Relaxed structures: Pm-3n W(100) on P42/nmc HfO2(001)

1 cell of W(100) on 2 of HfO2(001), with [001] along [110]; the film is strained by +0.1% and +0.1% in the plane and +0.1% along its normal. The learned potential PET-MAD placed the film on the substrate, for up to three pairs of terminations. DFT then relaxed up to 6 Å on each side of the interface, with the rest of the substrate held and the rest of the film rigid, and the same atoms of each slab alone.

The interface (Hf14O28W20), relaxed in r2SCAN+rVV10:
62
Lattice="3.5642 3.5642 0 -3.5642 3.5642 0 0 0 44.8" pbc="T T F"
O -1.809 3.572 7.175
O 1.755 3.572 7.175
Hf 1.76 1.789 8.119
Hf 1.76 5.354 8.119
O -0.022 1.791 9.052
O -0.022 5.355 9.052
O -1.803 3.571 9.784
O 1.761 3.571 9.784
Hf -0.024 3.565 10.757
Hf 3.541 3.565 10.757
O -0.004 1.783 11.755
O -0.004 5.347 11.755
O -1.78 3.564 12.353
O 1.784 3.564 12.353
Hf -1.782 1.782 13.367
Hf 1.782 1.782 13.367
O 0 1.782 14.405
O 0 5.346 14.405
O -1.782 3.564 14.905
O 1.782 3.564 14.905
Hf 0 0 15.943
Hf 0 3.564 15.943
O 0 1.782 16.981
O 0 5.346 16.981
O -1.782 3.564 17.481
O 1.782 3.564 17.481
Hf -1.782 1.782 18.519
Hf 1.782 1.782 18.519
O -0.019 4.965 19.424
O 0.031 1.707 19.595
O 1.875 3.427 20.073
O -1.891 3.264 20.231
Hf 0.045 3.513 21.004
Hf 3.516 3.57 21.285
O -0.458 5.218 21.943
O -0.132 1.858 22.244
O 1.702 3.605 22.708
O -2.296 3.439 23.04
Hf 1.693 1.774 23.678
Hf 1.801 5.263 23.855
O -0.092 4.78 24.389
O -0.011 1.64 24.87
W -0.06 5.059 26.353
W 0.888 2.406 26.62
W 2.634 4.199 26.595
W -1.82 3.296 27.516
W -0.03 1.51 28.975
W 0.862 4.194 28.96
W -0.918 5.96 28.971
W -1.806 3.296 30.131
W 0.864 2.403 31.466
W 2.647 4.185 31.465
W -0.026 5.077 31.466
W -1.807 3.293 32.704
W -0.024 1.513 33.969
W 0.861 4.19 33.992
W -0.908 5.959 33.99
W -1.807 3.294 35.24
W 0.873 2.413 36.414
W 2.644 4.18 36.419
W -0.023 5.082 36.655
W -1.806 3.3 37.619

The strained slab of Pm-3n W(100) alone (W20), relaxed in r2SCAN+rVV10:
20
Lattice="3.5642 3.5642 0 -3.5642 3.5642 0 0 0 25.6" pbc="T T F"
W -0.023 5.006 7.224
W 0.88 2.343 7.343
W 2.64 4.106 7.343
W -1.804 3.224 8.22
W -0.022 1.441 9.707
W 0.861 4.123 9.692
W -0.904 5.888 9.691
W -1.804 3.224 10.873
W 0.868 2.332 12.187
W 2.651 4.114 12.187
W -0.022 5.006 12.187
W -1.803 3.222 13.425
W -0.02 1.442 14.69
W 0.865 4.119 14.713
W -0.903 5.888 14.712
W -1.802 3.223 15.961
W 0.878 2.342 17.135
W 2.648 4.109 17.14
W -0.019 5.011 17.377
W -1.802 3.229 18.34

The interface (Hf14O28W20), relaxed in r2SCAN+rVV10:
62
Lattice="3.5642 3.5642 0 -3.5642 3.5642 0 0 0 43.2" pbc="T T F"
O -1.809 3.572 6.562
O 1.755 3.572 6.562
Hf 1.76 1.789 7.506
Hf 1.76 5.354 7.506
O -0.022 1.791 8.439
O -0.022 5.355 8.439
O -1.803 3.571 9.171
O 1.761 3.571 9.171
Hf -0.024 3.565 10.144
Hf 3.541 3.565 10.144
O -0.004 1.783 11.143
O -0.004 5.347 11.143
O -1.78 3.564 11.74
O 1.784 3.564 11.74
Hf -1.782 1.782 12.754
Hf 1.782 1.782 12.754
O 0 1.782 13.792
O 0 5.346 13.792
O -1.782 3.564 14.292
O 1.782 3.564 14.292
Hf 0 0 15.33
Hf 0 3.564 15.33
O 0 1.782 16.368
O 0 5.346 16.368
O -1.782 3.564 16.868
O 1.782 3.564 16.868
Hf -1.782 1.782 17.906
Hf 1.782 1.782 17.906
O 0.019 4.98 18.764
O -0.028 1.804 18.995
O 1.914 3.379 19.511
O -1.894 3.546 19.616
Hf 0.058 3.581 20.366
Hf -0.042 0.164 20.732
O 0.201 5.343 21.253
O -0.36 2.034 21.683
O 1.781 3.473 22.222
O -2.467 3.729 22.547
Hf 1.453 5.358 23.044
Hf 1.265 1.946 23.448
O -0.388 4.925 23.65
O -0.593 2.228 24.357
W -0.111 4.068 25.461
W -1.043 1.527 26.405
W 1.737 2.38 26.556
W -2.808 3.33 26.758
W -0.084 4.165 27.925
W 0.806 1.507 29.119
W -1.86 2.386 29.116
W 2.569 3.287 29.116
W -0.097 4.188 30.418
W -1.002 1.526 31.642
W 1.671 2.417 31.642
W -2.785 3.308 31.642
W -0.11 4.199 32.944
W 0.787 1.532 34.116
W -1.892 2.418 34.11
W 2.556 3.3 34.116
W -0.106 4.199 35.586
W -0.994 1.52 36.446
W -2.773 3.307 36.445
W 1.676 2.421 36.562

The strained slab of Pm-3n W(100) alone (W20), relaxed in r2SCAN+rVV10:
20
Lattice="3.5642 3.5642 0 -3.5642 3.5642 0 0 0 25.6" pbc="T T F"
W -0.05 4.199 7.268
W 1.733 2.417 8.27
W -0.946 1.53 8.428
W -2.716 3.301 8.428
W -0.05 4.198 9.647
W 0.844 1.528 10.863
W -1.832 2.416 10.916
W 2.62 3.304 10.863
W -0.05 4.199 12.2
W -0.942 1.526 13.41
W 1.732 2.417 13.41
W -2.724 3.308 13.41
W -0.049 4.199 14.712
W 0.848 1.532 15.884
W -1.831 2.418 15.878
W 2.616 3.3 15.884
W -0.045 4.199 17.354
W -0.933 1.52 18.214
W -2.712 3.307 18.213
W 1.737 2.421 18.33
